Relaxed structures from a DFT study of Cl substituting for Si at the coincidence interface of Si-terminated CoSi2(111) with Si-terminated 3C-SiC(111)

They can include metastable forms and reference structures, such as a clean host or a free molecule. Learned potentials proposed many of the starting structures, and made any amorphous part.

A periodic cell (ClCo32Si63), relaxed in r2SCAN:
96
Lattice="10.6311 0 0 0 10.6311 0 0 0 10.6311" pbc="T T T"
Co 5.339 0.024 0.025
Co 7.945 2.632 0.025
Co 10.615 5.303 0.006
Co 2.667 7.986 0.005
Si 1.326 1.328 1.328
Si 3.847 1.329 1.329
Cl 6.642 1.327 1.323
Si 9.436 1.332 1.329
Si 1.325 3.996 1.329
Si 3.989 3.978 1.311
Si 9.294 3.979 1.342
Si 6.641 4.124 1.33
Si 1.327 6.642 1.326
Si 3.973 6.646 1.331
Si 6.641 6.643 1.325
Si 9.307 6.647 1.33
Si 6.641 9.165 1.33
Si 1.325 9.295 1.329
Si 3.991 9.306 1.341
Si 9.294 9.305 1.311
Co 7.944 0.027 2.629
Co 5.338 2.631 2.629
Co 0.018 2.675 2.673
Co 2.667 5.302 2.65
Co 7.986 5.337 2.673
Co 5.296 7.952 2.673
Co 10.616 7.986 2.651
Co 2.635 10.614 2.673
Si 1.326 1.331 3.995
Si 3.991 1.312 3.977
Si 9.292 1.345 3.975
Si 1.338 3.996 3.994
Si 4.009 3.963 3.962
Si 6.657 3.978 3.977
Si 9.308 3.998 3.997
Si 1.325 6.645 3.977
Si 3.973 6.629 3.994
Si 6.641 6.647 3.997
Si 9.311 6.655 3.994
Si 1.315 9.29 3.994
Si 3.972 9.294 3.998
Si 6.627 9.306 3.975
Si 9.273 9.33 3.962
Si 6.639 1.332 4.123
Co 10.614 0.008 5.3
Co 2.668 2.651 5.302
Co 7.986 2.675 5.334
Co 0.003 5.323 5.321
Co 5.32 5.302 5.301
Co 2.647 7.966 5.322
Co 7.964 7.987 5.301
Co 5.297 10.615 5.334
Si 1.326 1.327 6.641
Si 3.975 1.331 6.644
Si 6.644 1.327 6.641
Si 9.305 1.332 6.646
Si 1.324 3.977 6.645
Si 3.974 3.995 6.629
Si 6.64 3.996 6.645
Si 1.327 6.642 6.641
Si 3.994 6.645 6.644
Si 6.643 6.643 6.642
Si 9.287 6.646 6.645
Si 1.325 9.316 6.645
Si 6.64 9.296 6.645
Si 9.31 9.29 6.629
Si 9.31 3.995 6.653
Si 3.975 9.29 6.652
Co 2.668 0.007 7.985
Co 5.296 2.674 7.952
Co 10.615 2.651 7.985
Co 2.648 5.323 7.965
Co 7.963 5.302 7.985
Co 0.005 7.966 7.964
Co 5.318 7.986 7.984
Co 7.987 10.613 7.952
Si 6.641 1.329 9.164
Si 1.324 1.331 9.294
Si 3.992 1.342 9.306
Si 9.294 1.312 9.305
Si 1.315 3.995 9.289
Si 3.973 3.998 9.292
Si 6.627 3.977 9.305
Si 9.273 3.964 9.328
Si 1.324 6.645 9.314
Si 6.641 6.647 9.293
Si 9.311 6.63 9.288
Si 3.974 6.655 9.289
Si 1.338 9.29 9.289
Si 4.007 9.328 9.327
Si 6.658 9.306 9.305
Si 9.31 9.293 9.291
Co 2.635 2.673 10.613
Co 5.296 5.335 10.614
Co 7.987 7.953 10.614
Co 0.017 10.614 10.615

A periodic cell (C52ClCo36Si123), relaxed in r2SCAN with the first 53 atoms held:
212
Lattice="11.2757 0 0 -5.6379 9.765 0 0 0 22.6216" pbc="T T T"
Co 0.56 2.131 0.224
Co 3.724 2.077 0.18
Co 7.621 2.184 0.18
Co 5.58 5.506 0.18
Co -4.067 8.218 0.224
Co 3.518 9.182 0.224
Co -1.726 5.23 0.847
Co 1.977 5.653 0.847
Co -0.24 8.648 0.847
Si 2.005 0.775 1.145
Si 9.608 1.346 1.145
Si 5.312 7.645 1.145
Si 5.624 1.184 1.162
Si 0.259 4.25 1.183
Si 3.857 4.306 1.162
Si 7.444 4.276 1.162
Si -2.081 7.419 1.183
Si 1.834 7.861 1.183
Si 0.004 0 19.827
Si 6.062 1.487 19.945
Si 0.769 2.977 19.949
Si 3.901 3.776 19.945
Si 6.963 4.503 19.945
Si -3.438 7.615 19.949
Si 2.681 8.939 19.949
Si 2.999 0.852 20.002
Si 9.044 2.169 20.002
Si -1.332 5.279 19.962
Si 1.738 5.97 19.962
Si 4.882 6.745 20.002
Si -0.395 8.283 19.962
C -0.994 3.494 20.524
C 2.13 4.197 20.493
C -3.062 5.826 20.493
C 3.115 7.154 20.524
C -2.11 8.883 20.524
C 0.944 9.508 20.493
C 9.593 0.386 20.564
C 1.181 1.268 20.564
C 4.352 2.074 20.629
C 7.309 2.729 20.629
C 5.264 4.963 20.629
C 0.004 6.51 20.604
C 6.151 8.112 20.564
Si 5.642 3.255 22.177
Si 0.004 0 22.281
Si 2.08 3.745 22.298
Si -3.429 6.095 22.298
Si 1.361 9.69 22.298
Si -1.45 3.329 22.35
Si 3.486 6.842 22.35
Si -2.024 9.36 22.35
Si 0.004 6.51 22.529
Si 0.163 2.156 2.624
Si 3.751 2.154 2.608
Si 7.56 2.185 2.606
Si 5.631 5.463 2.606
Si -3.849 8.573 2.623
Si 3.719 8.838 2.619
Si 1.883 5.378 2.993
Si -1.903 5.477 2.993
Si 0.069 8.719 2.988
Co 1.939 0.984 3.408
Co 5.676 1.142 3.422
Co 9.484 1.201 3.402
Co 3.792 4.309 3.434
Co 7.488 4.362 3.426
Co 1.94 7.59 3.448
Co 5.527 7.621 3.407
Co -1.873 7.662 3.447
Co -0.021 4.321 3.466
Si 7.602 0.077 4.221
Si 5.655 3.274 4.223
Si 7.447 6.557 4.246
Si 0.013 0.015 4.281
Si 3.798 0.046 4.3
Si 1.911 3.179 4.256
Si 9.376 3.282 4.309
Si 0.015 6.529 4.322
Si 3.781 6.49 4.306
Si 5.648 1.104 5.736
Si 9.454 1.124 5.746
Si 5.627 7.647 5.743
Si 1.877 1.077 5.756
Si 0.027 4.366 5.791
Si 3.764 4.383 5.761
Si 7.555 4.37 5.752
Si -1.876 7.617 5.76
Si 1.895 7.625 5.758
Co 7.544 0.02 6.487
Co 1.895 3.278 6.547
Co 5.66 3.289 6.481
Co -3.733 6.542 6.536
Co 0.013 0.029 6.643
Co -1.825 3.286 6.586
Co 0.016 6.561 6.595
Co 3.743 6.566 6.581
Co -1.877 9.758 6.567
Si 3.783 2.184 7.205
Si 7.545 2.207 7.21
Si 5.641 5.486 7.225
Si 0.05 2.196 7.408
Si -1.849 5.448 7.352
Si 1.891 5.448 7.363
Si -3.778 8.678 7.379
Si 0.017 8.731 7.354
Si 3.775 8.731 7.363
Si 7.568 0.021 8.698
Si 5.67 3.466 8.696
Si -1.828 3.271 8.845
Si 2.005 3.283 8.833
Si -3.7 6.48 8.808
Si 3.725 6.635 8.848
Si -1.986 9.656 8.8
Si 0.011 6.559 8.851
Si 0.003 0.043 8.956
Co 3.901 2.15 9.411
Co 7.495 2.19 9.43
Co 5.627 5.565 9.482
Co -1.786 5.401 9.77
Co 1.904 5.537 9.773
Co -0.077 8.701 9.831
Co 0.216 2.211 9.854
Co -3.861 8.542 9.85
Co 3.63 8.894 9.908
Si 3.823 4.324 10.163
Si 0.101 4.371 10.178
Si 7.464 4.378 10.17
Si -1.914 7.552 10.227
Si 1.833 7.681 10.201
Si 2.107 1.021 10.28
Si 9.433 1.33 10.298
Si 5.426 7.622 10.305
Cl 5.769 1.207 10.524
Si 0.763 2.933 12.319
Si -1.36 5.271 12.261
Si 1.744 5.927 12.258
Si -3.462 7.606 12.345
Si -0.397 8.251 12.311
Si 2.712 8.946 12.332
Si 3.906 3.771 12.448
Si 2.986 0.776 12.47
Si 9.097 2.18 12.471
Si 6.951 4.5 12.454
Si 4.828 6.75 12.461
Si 5.634 9.738 12.607
Si 6.06 1.469 12.678
C 0.003 6.485 12.932
C -0.93 3.501 13.01
C 2.127 4.187 12.986
C -3.054 5.806 13
C 3.059 7.192 13.007
C -2.135 8.797 13.027
C 0.924 9.479 13.013
C 9.55 0.45 13.126
C 1.258 1.243 13.111
C 4.323 2.008 13.079
C 7.363 2.722 13.076
C 5.228 4.996 13.075
C 6.101 8.013 13.118
Si -0.888 3.507 14.904
Si 2.144 4.239 14.899
Si -3.028 5.774 14.909
Si 0.001 6.492 14.852
Si 3.041 7.222 14.904
Si -2.15 8.766 14.919
Si 0.885 9.472 14.939
Si 9.538 0.466 14.996
Si 1.279 1.254 14.986
Si 4.318 2.004 14.98
Si 7.375 2.739 14.981
Si 5.216 5.002 14.96
Si 6.093 8.002 14.992
C 8.669 4.006 15.548
C 0.419 4.752 15.515
C 3.467 5.486 15.543
C -1.717 7.011 15.518
C 1.305 7.725 15.521
C 4.78 0.244 15.555
C 7.799 0.973 15.574
C -0.461 1.758 15.558
C 2.585 2.509 15.567
C 5.638 3.245 15.572
C 6.526 6.249 15.571
C 4.339 8.47 15.558
C -3.881 9.27 15.558
Si -0.462 1.756 17.436
Si 0.42 4.758 17.422
Si 3.479 5.509 17.45
Si -1.718 7.015 17.425
Si 1.306 7.735 17.428
Si 4.347 8.475 17.436
Si -3.881 9.28 17.437
Si 4.761 0.248 17.46
Si 7.797 0.961 17.465
Si 2.579 2.526 17.46
Si 5.64 3.25 17.456
Si 8.679 3.991 17.455
Si 6.543 6.26 17.46
C 0.825 3.008 18.048
C -3.437 7.541 18.048
C 2.619 8.964 18.049
C 5.639 9.76 17.975
C 3.022 0.792 18.082
C 6.057 1.494 18.063
C 9.077 2.214 18.082
C 3.91 3.767 18.061
C 6.953 4.489 18.062
C -1.303 5.264 18.057
C 1.731 5.992 18.057
C 4.82 6.744 18.082
C -0.419 8.256 18.058

A periodic cell (C52ClCo36Si123), relaxed in r2SCAN with the first 53 atoms held:
212
Lattice="11.2757 0 0 -5.6379 9.765 0 0 0 22.6216" pbc="T T T"
Co 0.56 2.131 0.224
Co 3.724 2.077 0.18
Co 7.621 2.184 0.18
Co 5.58 5.506 0.18
Co -4.067 8.218 0.224
Co 3.518 9.182 0.224
Co -1.726 5.23 0.847
Co 1.977 5.653 0.847
Co -0.24 8.648 0.847
Si 2.005 0.775 1.145
Si 9.608 1.346 1.145
Si 5.312 7.645 1.145
Si 5.624 1.184 1.162
Si 0.259 4.25 1.183
Si 3.857 4.306 1.162
Si 7.444 4.276 1.162
Si -2.081 7.419 1.183
Si 1.834 7.861 1.183
Si 0.004 0 19.827
Si 6.062 1.487 19.945
Si 0.769 2.977 19.949
Si 3.901 3.776 19.945
Si 6.963 4.503 19.945
Si -3.438 7.615 19.949
Si 2.681 8.939 19.949
Si 2.999 0.852 20.002
Si 9.044 2.169 20.002
Si -1.332 5.279 19.962
Si 1.738 5.97 19.962
Si 4.882 6.745 20.002
Si -0.395 8.283 19.962
C -0.994 3.494 20.524
C 2.13 4.197 20.493
C -3.062 5.826 20.493
C 3.115 7.154 20.524
C -2.11 8.883 20.524
C 0.944 9.508 20.493
C 9.593 0.386 20.564
C 1.181 1.268 20.564
C 4.352 2.074 20.629
C 7.309 2.729 20.629
C 5.264 4.963 20.629
C 0.004 6.51 20.604
C 6.151 8.112 20.564
Si 5.642 3.255 22.177
Si 0.004 0 22.281
Si 2.08 3.745 22.298
Si -3.429 6.095 22.298
Si 1.361 9.69 22.298
Si -1.45 3.329 22.35
Si 3.486 6.842 22.35
Si -2.024 9.36 22.35
Si 0.004 6.51 22.529
Si 0.177 2.129 2.621
Si 3.776 2.126 2.607
Si 7.575 2.162 2.606
Si 5.654 5.431 2.601
Si -3.834 8.546 2.623
Si 3.734 8.811 2.624
Si 1.927 5.344 2.987
Si -1.871 5.449 2.996
Si 0.1 8.674 2.99
Co 1.961 0.95 3.397
Co 5.704 1.099 3.432
Co 9.497 1.169 3.4
Co 3.831 4.27 3.436
Co 7.519 4.337 3.424
Co 5.55 7.579 3.397
Co 0.013 4.288 3.459
Co -1.855 7.637 3.458
Co 1.972 7.555 3.46
Si 1.943 3.141 4.221
Si 5.699 3.235 4.237
Si -5.607 9.735 4.248
Si 3.826 0.015 4.297
Si 7.628 0.037 4.256
Si -1.868 3.245 4.301
Si 3.814 6.446 4.311
Si 0.045 6.489 4.31
Si 7.479 6.521 4.256
Si 1.913 1.017 5.732
Si 9.48 1.061 5.745
Si 3.836 4.333 5.748
Si 5.672 7.56 5.735
Si 5.708 1.051 5.755
Si 0.064 4.31 5.767
Si 7.606 4.314 5.76
Si -1.834 7.567 5.776
Si 1.942 7.572 5.764
Co 1.947 3.234 6.493
Co 5.73 3.231 6.5
Co -1.775 3.225 6.576
Co -3.687 6.484 6.563
Co 0.051 6.478 6.567
Co 3.803 6.501 6.598
Co -5.591 9.694 6.566
Co -1.839 9.727 6.582
Co 1.948 9.727 6.557
Si 3.851 2.171 7.137
Si 5.695 5.385 7.239
Si 0.101 2.104 7.316
Si 7.606 2.154 7.254
Si 1.938 5.416 7.329
Si 0.083 8.625 7.335
Si -1.805 5.37 7.379
Si -3.719 8.624 7.392
Si 3.8 8.656 7.387
Si 1.971 3.376 8.743
Si -1.677 3.173 8.838
Si 5.674 3.156 8.778
Si -3.673 6.379 8.848
Si 0.071 6.442 8.832
Si -1.742 9.533 8.77
Si 5.639 9.614 8.817
Si 1.907 9.727 8.845
Si 3.796 6.524 8.868
Co 3.75 1.998 9.327
Co 7.644 2.131 9.483
Co 5.67 5.339 9.455
Co 0.276 2.011 9.61
Co -1.688 5.268 9.824
Co 1.944 5.496 9.761
Co -3.718 8.433 9.838
Co -0.006 8.58 9.801
Co 3.751 8.778 9.932
Si 5.72 1.096 10.147
Si 3.817 4.189 10.151
Si 7.539 4.283 10.16
Si -1.814 7.409 10.214
Si 1.914 7.619 10.222
Si 9.547 1.214 10.295
Si 0.224 4.17 10.294
Si 5.566 7.42 10.289
Cl 2.227 0.868 10.505
Si -1.38 5.292 12.253
Si 1.744 5.971 12.293
Si -3.503 7.614 12.331
Si -0.372 8.295 12.266
Si 6.047 1.484 12.442
Si 6.94 4.511 12.441
Si 2.682 8.961 12.367
Si 9.069 2.203 12.468
Si 0.763 3.089 12.45
Si 3.88 3.802 12.462
Si 4.825 6.783 12.467
Si 11.183 0.023 12.565
Si 2.971 0.806 12.656
C -0.011 6.513 12.928
C -0.969 3.532 13.045
C -3.076 5.834 12.993
C 3.059 7.219 13.03
C -2.159 8.822 12.996
C 0.914 9.505 13.006
C 1.22 1.31 13.082
C 4.3 2.032 13.059
C 7.339 2.742 13.059
C 2.14 4.261 13.063
C 5.215 5.019 13.069
C 6.077 8.072 13.107
C 9.492 0.484 13.161
Si -0.008 6.516 14.848
Si -0.918 3.533 14.928
Si 2.145 4.28 14.948
Si -3.048 5.794 14.902
Si 3.033 7.247 14.922
Si -2.163 8.782 14.918
Si 0.874 9.504 14.914
Si 9.504 0.491 15.01
Si 1.249 1.292 14.99
Si 4.316 2.025 14.973
Si 7.354 2.751 14.954
Si 5.205 5.025 14.958
Si 6.075 8.038 14.979
C 4.766 0.261 15.545
C 0.403 4.776 15.529
C -1.732 7.03 15.511
C 1.293 7.751 15.519
C -3.894 9.301 15.547
C 7.774 0.997 15.583
C -0.484 1.781 15.565
C 2.576 2.53 15.571
C 5.624 3.265 15.563
C 8.642 4.028 15.552
C 3.467 5.516 15.569
C 6.511 6.279 15.564
C 4.328 8.497 15.566
Si -0.472 1.769 17.443
Si 0.41 4.774 17.43
Si -1.726 7.028 17.422
Si 1.298 7.749 17.425
Si 4.34 8.491 17.44
Si -3.889 9.296 17.433
Si 4.753 0.259 17.455
Si 7.782 0.976 17.465
Si 2.572 2.537 17.463
Si 5.63 3.261 17.452
Si 8.664 4.004 17.454
Si 3.478 5.526 17.464
Si 6.534 6.275 17.455
C -0.004 0.008 17.977
C -3.444 7.554 18.044
C 3.017 0.802 18.082
C 6.046 1.505 18.064
C 9.067 2.225 18.084
C 0.818 3.02 18.051
C 3.904 3.777 18.063
C 6.942 4.502 18.061
C -1.314 5.275 18.058
C 1.725 6.005 18.061
C 4.816 6.759 18.088
C -0.426 8.267 18.056
C 2.612 8.977 18.05

A periodic cell (C52ClCo36Si123), relaxed in r2SCAN with the first 53 atoms held:
212
Lattice="11.2757 0 0 -5.6379 9.765 0 0 0 22.6216" pbc="T T T"
Co 0.56 2.131 0.224
Co 3.724 2.077 0.18
Co 7.621 2.184 0.18
Co 5.58 5.506 0.18
Co -4.067 8.218 0.224
Co 3.518 9.182 0.224
Co -1.726 5.23 0.847
Co 1.977 5.653 0.847
Co -0.24 8.648 0.847
Si 2.005 0.775 1.145
Si 9.608 1.346 1.145
Si 5.312 7.645 1.145
Si 5.624 1.184 1.162
Si 0.259 4.25 1.183
Si 3.857 4.306 1.162
Si 7.444 4.276 1.162
Si -2.081 7.419 1.183
Si 1.834 7.861 1.183
Si 0.004 0 19.827
Si 6.062 1.487 19.945
Si 0.769 2.977 19.949
Si 3.901 3.776 19.945
Si 6.963 4.503 19.945
Si -3.438 7.615 19.949
Si 2.681 8.939 19.949
Si 2.999 0.852 20.002
Si 9.044 2.169 20.002
Si -1.332 5.279 19.962
Si 1.738 5.97 19.962
Si 4.882 6.745 20.002
Si -0.395 8.283 19.962
C -0.994 3.494 20.524
C 2.13 4.197 20.493
C -3.062 5.826 20.493
C 3.115 7.154 20.524
C -2.11 8.883 20.524
C 0.944 9.508 20.493
C 9.593 0.386 20.564
C 1.181 1.268 20.564
C 4.352 2.074 20.629
C 7.309 2.729 20.629
C 5.264 4.963 20.629
C 0.004 6.51 20.604
C 6.151 8.112 20.564
Si 5.642 3.255 22.177
Si 0.004 0 22.281
Si 2.08 3.745 22.298
Si -3.429 6.095 22.298
Si 1.361 9.69 22.298
Si -1.45 3.329 22.35
Si 3.486 6.842 22.35
Si -2.024 9.36 22.35
Si 0.004 6.51 22.529
Si 0.087 2.19 2.634
Si 3.691 2.199 2.606
Si 7.5 2.223 2.604
Si 5.565 5.499 2.606
Si -3.916 8.604 2.617
Si 3.653 8.877 2.624
Si -2.023 5.526 2.979
Si 1.755 5.464 2.995
Si -0.043 8.815 2.991
Co 1.86 1.031 3.397
Co 5.609 1.233 3.439
Co 9.4 1.244 3.418
Co -0.138 4.362 3.428
Co 3.674 4.387 3.406
Co 7.387 4.394 3.44
Co 5.447 7.663 3.398
Co -1.964 7.712 3.457
Co 1.829 7.677 3.452
Si 1.807 3.245 4.241
Si 7.345 6.602 4.23
Si 3.724 0.114 4.276
Si 7.5 0.141 4.259
Si 11.203 0.066 4.268
Si 9.264 3.334 4.324
Si 5.534 3.356 4.264
Si -0.095 6.584 4.299
Si 3.674 6.571 4.3
Si 1.749 1.163 5.747
Si 3.643 4.469 5.749
Si 5.489 7.726 5.745
Si 5.522 1.219 5.75
Si 9.291 1.197 5.768
Si -0.107 4.421 5.758
Si 7.416 4.44 5.762
Si -1.997 7.695 5.759
Si 1.762 7.712 5.763
Co 3.647 0.095 6.518
Co 1.768 3.364 6.529
Co 5.523 3.398 6.54
Co -0.106 6.597 6.548
Co 7.399 6.626 6.496
Co 7.359 0.094 6.557
Co 11.137 0.124 6.605
Co 9.307 3.371 6.607
Co 3.611 6.655 6.577
Si 3.652 2.277 7.225
Si 7.402 2.288 7.248
Si -1.999 5.549 7.339
Si 5.481 5.565 7.283
Si -3.885 8.797 7.323
Si -0.079 2.294 7.402
Si 1.774 5.534 7.356
Si -0.175 8.752 7.351
Si 3.609 8.832 7.385
Si 3.589 0.172 8.739
Si 7.293 6.591 8.695
Si 7.227 0.105 8.817
Si 1.809 3.442 8.82
Si 5.523 3.469 8.813
Si -0.095 6.581 8.784
Si 3.574 6.742 8.848
Si 11.083 0.191 8.901
Si -1.946 3.399 8.876
Co 3.679 2.33 9.448
Co 7.374 2.279 9.467
Co 5.469 5.713 9.588
Co -4.038 8.774 9.634
Co -1.984 5.552 9.697
Co 0.065 2.346 9.834
Co 1.784 5.624 9.803
Co 3.398 8.951 9.821
Co -0.411 8.658 9.875
Si 5.503 1.183 10.174
Si 3.685 4.443 10.19
Si -0.083 4.511 10.232
Si 7.319 4.468 10.172
Si 1.586 7.773 10.219
Si 1.951 1.162 10.274
Si 9.296 1.405 10.268
Si 5.285 7.845 10.279
Cl -2.391 7.551 10.518
Si 1.771 5.912 12.242
Si 0.794 2.89 12.326
Si -0.293 8.305 12.322
Si 2.74 8.933 12.314
Si 3.017 0.779 12.448
Si 3.918 3.734 12.446
Si -1.251 5.196 12.382
Si 4.881 6.692 12.416
Si 6.097 1.462 12.456
Si 9.132 2.151 12.48
Si 6.998 4.444 12.479
Si -5.536 9.661 12.489
Si -3.337 7.488 12.684
C 0.045 6.493 12.949
C 2.142 4.168 12.985
C 3.111 7.167 12.974
C 0.992 9.492 13.027
C 9.636 0.4 13.069
C 1.298 1.204 13.111
C 4.354 1.986 13.062
C 7.407 2.692 13.084
C -0.879 3.446 13.056
C 5.267 4.954 13.071
C -2.964 5.716 13.068
C 6.19 7.933 13.113
C -2.073 8.792 13.05
Si -0.849 3.47 14.938
Si 2.169 4.218 14.896
Si 0.04 6.489 14.869
Si 3.077 7.2 14.88
Si 0.934 9.48 14.92
Si 9.59 0.439 14.954
Si 1.315 1.232 14.976
Si 4.356 1.988 14.954
Si 7.403 2.706 14.968
Si 5.245 4.973 14.959
Si -2.977 5.718 14.981
Si 6.137 7.967 15.001
Si -2.099 8.77 14.954
C 0.447 4.739 15.524
C 3.494 5.468 15.536
C -1.684 6.998 15.538
C 1.345 7.721 15.515
C 4.38 8.445 15.54
C 4.824 0.239 15.56
C 7.851 0.954 15.567
C -0.424 1.724 15.561
C 2.616 2.49 15.562
C 5.668 3.224 15.569
C 8.705 3.964 15.579
C 6.562 6.216 15.585
C -3.846 9.25 15.562
Si -0.441 1.737 17.436
Si 0.439 4.748 17.427
Si 3.496 5.498 17.445
Si -1.696 7.007 17.44
Si 1.329 7.728 17.422
Si 4.368 8.463 17.428
Si -3.862 9.27 17.441
Si 4.786 0.244 17.46
Si 7.825 0.95 17.456
Si 2.598 2.515 17.452
Si 5.657 3.237 17.451
Si 8.698 3.968 17.473
Si 6.561 6.242 17.47
C 0.841 2.997 18.048
C 2.64 8.955 18.046
C -5.619 9.745 17.977
C 3.04 0.784 18.082
C 6.08 1.486 18.062
C 9.098 2.198 18.09
C 3.925 3.757 18.06
C 6.969 4.475 18.068
C -1.287 5.254 18.063
C 1.747 5.985 18.058
C 4.834 6.733 18.081
C -3.421 7.531 18.052
C -0.399 8.251 18.06

A periodic cell (C52ClCo36Si123), relaxed in r2SCAN with the first 53 atoms held:
212
Lattice="11.2757 0 0 -5.6379 9.765 0 0 0 22.6216" pbc="T T T"
Co 0.56 2.131 0.224
Co 3.724 2.077 0.18
Co 7.621 2.184 0.18
Co 5.58 5.506 0.18
Co -4.067 8.218 0.224
Co 3.518 9.182 0.224
Co -1.726 5.23 0.847
Co 1.977 5.653 0.847
Co -0.24 8.648 0.847
Si 2.005 0.775 1.145
Si 9.608 1.346 1.145
Si 5.312 7.645 1.145
Si 5.624 1.184 1.162
Si 0.259 4.25 1.183
Si 3.857 4.306 1.162
Si 7.444 4.276 1.162
Si -2.081 7.419 1.183
Si 1.834 7.861 1.183
Si 0.004 0 19.827
Si 6.062 1.487 19.945
Si 0.769 2.977 19.949
Si 3.901 3.776 19.945
Si 6.963 4.503 19.945
Si -3.438 7.615 19.949
Si 2.681 8.939 19.949
Si 2.999 0.852 20.002
Si 9.044 2.169 20.002
Si -1.332 5.279 19.962
Si 1.738 5.97 19.962
Si 4.882 6.745 20.002
Si -0.395 8.283 19.962
C -0.994 3.494 20.524
C 2.13 4.197 20.493
C -3.062 5.826 20.493
C 3.115 7.154 20.524
C -2.11 8.883 20.524
C 0.944 9.508 20.493
C 9.593 0.386 20.564
C 1.181 1.268 20.564
C 4.352 2.074 20.629
C 7.309 2.729 20.629
C 5.264 4.963 20.629
C 0.004 6.51 20.604
C 6.151 8.112 20.564
Si 5.642 3.255 22.177
Si 0.004 0 22.281
Si 2.08 3.745 22.298
Si -3.429 6.095 22.298
Si 1.361 9.69 22.298
Si -1.45 3.329 22.35
Si 3.486 6.842 22.35
Si -2.024 9.36 22.35
Si 0.004 6.51 22.529
Si 0.153 2.147 2.625
Si 3.748 2.142 2.603
Si 7.551 2.172 2.604
Si 5.623 5.451 2.604
Si -3.852 8.561 2.624
Si 3.706 8.821 2.625
Si 1.873 5.37 2.996
Si -1.921 5.458 2.996
Si 0.052 8.699 2.996
Co 1.933 0.972 3.397
Co 5.669 1.124 3.43
Co 9.472 1.184 3.398
Co 3.782 4.296 3.43
Co 7.471 4.343 3.431
Co 5.518 7.608 3.398
Co -0.031 4.312 3.475
Co -1.885 7.638 3.474
Co 1.922 7.579 3.473
Si 7.593 0.067 4.239
Si 1.905 3.157 4.24
Si 5.641 3.253 4.236
Si 7.425 6.539 4.24
Si 0.004 -0.001 4.263
Si 3.784 0.031 4.299
Si 9.361 3.258 4.299
Si 0.003 6.509 4.337
Si 3.778 6.475 4.298
Si 1.867 1.046 5.739
Si 5.631 1.096 5.746
Si 9.442 1.092 5.74
Si 3.775 4.344 5.747
Si 7.515 4.327 5.747
Si 5.613 7.628 5.74
Si 0.013 4.317 5.782
Si -1.904 7.597 5.781
Si 1.895 7.617 5.781
Co 7.541 0.015 6.529
Co 1.886 3.229 6.53
Co 5.641 3.255 6.513
Co 7.496 6.52 6.53
Co 0.004 0 6.605
Co -1.841 3.24 6.58
Co 0.002 6.511 6.606
Co 3.756 6.549 6.579
Co -1.907 9.741 6.58
Si 3.775 2.156 7.235
Si 7.527 2.186 7.234
Si -1.968 5.376 7.242
Si 1.971 5.37 7.241
Si 5.624 5.421 7.234
Si 0.009 8.784 7.241
Si 0.037 2.151 7.39
Si -3.788 8.659 7.391
Si 3.762 8.719 7.389
Si 1.909 3.318 8.819
Si 5.64 3.255 8.788
Si -3.717 6.455 8.819
Cl 0.002 6.511 8.832
Si 1.815 9.759 8.818
Si 0.003 0 8.895
Si -1.778 3.268 8.851
Si 3.7 6.588 8.851
Si -1.915 9.673 8.852
Co 5.614 5.443 9.45
Co 3.758 2.138 9.45
Co 7.549 2.183 9.45
Co 0.185 2.126 9.825
Co -1.782 5.378 9.818
Co 1.875 5.531 9.818
Co -3.885 8.544 9.829
Co -0.085 8.621 9.818
Co 3.708 8.859 9.823
Si 5.667 1.108 10.151
Si 3.768 4.306 10.151
Si 7.488 4.351 10.151
Si 2.048 0.959 10.274
Si 9.425 1.291 10.273
Si 0.105 4.232 10.31
Si 5.449 7.514 10.273
Si -2.021 7.561 10.31
Si 1.926 7.738 10.309
Si -1.353 5.301 12.272
Si 1.73 5.939 12.272
Si -0.365 8.29 12.272
Si 0.777 2.965 12.389
Si -3.453 7.614 12.388
Si 2.688 8.952 12.388
Si 3.006 0.802 12.462
Si 6.062 1.49 12.451
Si 9.085 2.198 12.462
Si 3.903 3.774 12.451
Si 6.96 4.502 12.451
Si 4.835 6.765 12.462
Si 0.005 0 12.579
C 0.004 6.51 12.936
C -0.932 3.515 13.018
C 2.134 4.211 13.009
C -3.052 5.816 13.009
C 3.066 7.197 13.018
C -2.122 8.819 13.019
C 0.931 9.505 13.008
C 9.555 0.463 13.108
C 1.269 1.264 13.109
C 4.33 2.024 13.063
C 7.365 2.735 13.063
C 5.231 5.007 13.063
C 6.104 8.039 13.108
Si -0.891 3.519 14.914
Si 2.151 4.252 14.916
Si -3.025 5.78 14.916
Si 0.004 6.51 14.853
Si 3.042 7.23 14.914
Si -2.139 8.781 14.914
Si 0.886 9.499 14.916
Si 9.54 0.479 14.987
Si 1.289 1.267 14.987
Si 4.334 2.013 14.954
Si 7.372 2.744 14.954
Si 5.22 5.01 14.954
Si 6.097 8.019 14.987
C 0.42 4.765 15.519
C -1.716 7.022 15.519
C 1.307 7.744 15.518
C 4.786 0.257 15.55
C 7.804 0.985 15.566
C -0.457 1.766 15.554
C 2.596 2.518 15.567
C 5.642 3.255 15.564
C 8.667 4.013 15.55
C 3.473 5.496 15.55
C 6.527 6.262 15.566
C 4.343 8.483 15.554
C -3.874 9.281 15.554
Si -0.46 1.761 17.434
Si 5.642 3.255 17.449
Si 0.421 4.765 17.424
Si -1.716 7.022 17.424
Si 1.307 7.744 17.424
Si 4.349 8.484 17.434
Si -3.877 9.286 17.434
Si 4.764 0.256 17.454
Si 7.799 0.969 17.457
Si 2.584 2.531 17.457
Si 8.678 3.995 17.453
Si 3.483 5.515 17.454
Si 6.544 6.266 17.457
C 0.004 0 17.975
C 0.827 3.013 18.048
C -3.436 7.546 18.048
C 2.621 8.972 18.048
C 3.025 0.797 18.083
C 6.06 1.5 18.062
C 9.079 2.219 18.083
C 3.913 3.772 18.062
C 6.953 4.495 18.062
C -1.303 5.269 18.058
C 1.732 5.999 18.058
C 4.821 6.751 18.083
C -0.417 8.263 18.058
